Relaxed structures from a DFT study of SiH adsorbed on Ir(111)

They can include metastable forms and reference structures, such as a clean host or a free molecule. Learned potentials proposed many of the starting structures, and made any amorphous part.

A slab (HIr96Si), relaxed in rev-vdW-DF2 with the first 64 atoms held:
98
Lattice="10.9144 0 0 -5.4572 9.4522 0 0 0 27.5" pbc="T T F"
Ir 1.364 0.788 6
Ir 4.093 0.788 6
Ir 6.822 0.788 6
Ir 9.55 0.788 6
Ir 0 3.151 6
Ir 2.729 3.151 6
Ir 5.457 3.151 6
Ir 8.186 3.151 6
Ir -1.364 5.514 6
Ir 1.364 5.514 6
Ir 4.093 5.514 6
Ir 6.822 5.514 6
Ir -2.729 7.877 6
Ir 0 7.877 6
Ir 2.729 7.877 6
Ir 5.457 7.877 6
Ir 0 0 8.228
Ir 2.729 0 8.228
Ir 5.457 0 8.228
Ir 8.186 0 8.228
Ir -1.364 2.363 8.228
Ir 1.364 2.363 8.228
Ir 4.093 2.363 8.228
Ir 6.822 2.363 8.228
Ir -2.729 4.726 8.228
Ir 0 4.726 8.228
Ir 2.729 4.726 8.228
Ir 5.457 4.726 8.228
Ir -4.093 7.089 8.228
Ir -1.364 7.089 8.228
Ir 1.364 7.089 8.228
Ir 4.093 7.089 8.228
Ir 0 1.575 10.456
Ir 2.729 1.575 10.456
Ir 5.457 1.575 10.456
Ir 8.186 1.575 10.456
Ir -1.364 3.938 10.456
Ir 1.364 3.938 10.456
Ir 4.093 3.938 10.456
Ir 6.822 3.938 10.456
Ir -2.729 6.301 10.456
Ir 0 6.301 10.456
Ir 2.729 6.301 10.456
Ir 5.457 6.301 10.456
Ir -4.093 8.665 10.456
Ir -1.364 8.665 10.456
Ir 1.364 8.665 10.456
Ir 4.093 8.665 10.456
Ir 1.364 0.788 12.684
Ir 4.093 0.788 12.684
Ir 6.822 0.788 12.684
Ir 9.55 0.788 12.684
Ir 0 3.151 12.684
Ir 2.729 3.151 12.684
Ir 5.457 3.151 12.684
Ir 8.186 3.151 12.684
Ir -1.364 5.514 12.684
Ir 1.364 5.514 12.684
Ir 4.093 5.514 12.684
Ir 6.822 5.514 12.684
Ir -2.729 7.877 12.684
Ir 0 7.877 12.684
Ir 2.729 7.877 12.684
Ir 5.457 7.877 12.684
Ir 0.005 0.005 14.902
Ir -1.345 2.369 14.907
Ir 1.364 2.368 14.9
Ir 4.098 2.36 14.897
Ir 6.831 2.361 14.895
Ir -2.714 4.728 14.902
Ir 0.005 4.723 14.92
Ir 2.724 4.724 14.9
Ir 5.462 4.721 14.908
Ir -4.084 7.084 14.906
Ir -1.359 7.076 14.902
Ir 1.369 7.07 14.907
Ir 4.091 7.082 14.903
Ir 0.006 9.445 14.895
Ir -2.721 9.451 14.908
Ir 2.732 9.45 14.906
Ir 0.016 1.541 17.081
Ir 2.751 1.558 17.087
Ir 5.476 1.565 17.079
Ir 8.194 1.561 17.086
Ir 4.119 3.928 17.087
Ir 6.827 3.924 17.084
Ir -2.742 6.309 17.082
Ir 2.767 6.304 17.081
Ir 5.468 6.294 17.086
Ir -4.081 8.658 17.086
Ir -1.349 8.667 17.083
Ir 1.381 8.665 17.086
Ir 4.107 8.656 17.085
Ir -1.424 3.895 17.155
Ir 1.46 3.883 17.16
Ir 0.008 6.375 17.155
Si 0.024 4.712 18.808
H 0.024 4.712 20.304

A slab (HIr96Si), relaxed in rev-vdW-DF2 with the first 64 atoms held:
98
Lattice="10.9144 0 0 -5.4572 9.4522 0 0 0 27.5" pbc="T T F"
Ir 1.364 0.788 6
Ir 4.093 0.788 6
Ir 6.822 0.788 6
Ir 9.55 0.788 6
Ir 0 3.151 6
Ir 2.729 3.151 6
Ir 5.457 3.151 6
Ir 8.186 3.151 6
Ir -1.364 5.514 6
Ir 1.364 5.514 6
Ir 4.093 5.514 6
Ir 6.822 5.514 6
Ir -2.729 7.877 6
Ir 0 7.877 6
Ir 2.729 7.877 6
Ir 5.457 7.877 6
Ir 0 0 8.228
Ir 2.729 0 8.228
Ir 5.457 0 8.228
Ir 8.186 0 8.228
Ir -1.364 2.363 8.228
Ir 1.364 2.363 8.228
Ir 4.093 2.363 8.228
Ir 6.822 2.363 8.228
Ir -2.729 4.726 8.228
Ir 0 4.726 8.228
Ir 2.729 4.726 8.228
Ir 5.457 4.726 8.228
Ir -4.093 7.089 8.228
Ir -1.364 7.089 8.228
Ir 1.364 7.089 8.228
Ir 4.093 7.089 8.228
Ir 0 1.575 10.456
Ir 2.729 1.575 10.456
Ir 5.457 1.575 10.456
Ir 8.186 1.575 10.456
Ir -1.364 3.938 10.456
Ir 1.364 3.938 10.456
Ir 4.093 3.938 10.456
Ir 6.822 3.938 10.456
Ir -2.729 6.301 10.456
Ir 0 6.301 10.456
Ir 2.729 6.301 10.456
Ir 5.457 6.301 10.456
Ir -4.093 8.665 10.456
Ir -1.364 8.665 10.456
Ir 1.364 8.665 10.456
Ir 4.093 8.665 10.456
Ir 1.364 0.788 12.684
Ir 4.093 0.788 12.684
Ir 6.822 0.788 12.684
Ir 9.55 0.788 12.684
Ir 0 3.151 12.684
Ir 2.729 3.151 12.684
Ir 5.457 3.151 12.684
Ir 8.186 3.151 12.684
Ir -1.364 5.514 12.684
Ir 1.364 5.514 12.684
Ir 4.093 5.514 12.684
Ir 6.822 5.514 12.684
Ir -2.729 7.877 12.684
Ir 0 7.877 12.684
Ir 2.729 7.877 12.684
Ir 5.457 7.877 12.684
Ir -1.365 2.366 14.904
Ir 1.369 2.361 14.894
Ir 4.104 2.368 14.904
Ir 6.827 2.359 14.881
Ir -0.003 4.725 14.904
Ir 2.741 4.725 14.903
Ir 5.474 4.731 14.922
Ir 8.181 4.729 14.92
Ir -1.358 7.086 14.882
Ir 1.367 7.086 14.905
Ir 4.09 7.091 14.883
Ir 6.826 7.072 14.922
Ir -5.45 9.442 14.903
Ir -2.727 9.44 14.904
Ir 0.003 9.45 14.905
Ir 2.732 9.451 14.905
Ir 0.013 1.567 17.08
Ir 2.744 1.567 17.082
Ir 5.472 1.568 17.079
Ir 8.196 1.565 17.079
Ir -1.322 3.914 17.096
Ir 1.378 3.931 17.08
Ir 4.075 3.917 17.092
Ir 0.015 6.298 17.079
Ir 2.737 6.297 17.078
Ir -4.083 8.692 17.092
Ir -1.35 8.656 17.079
Ir 1.372 8.66 17.084
Ir 4.101 8.66 17.078
Ir 6.838 3.879 17.164
Ir -2.669 6.317 17.164
Ir 5.418 6.324 17.171
Si 6.831 5.509 18.853
H 6.832 5.508 20.346
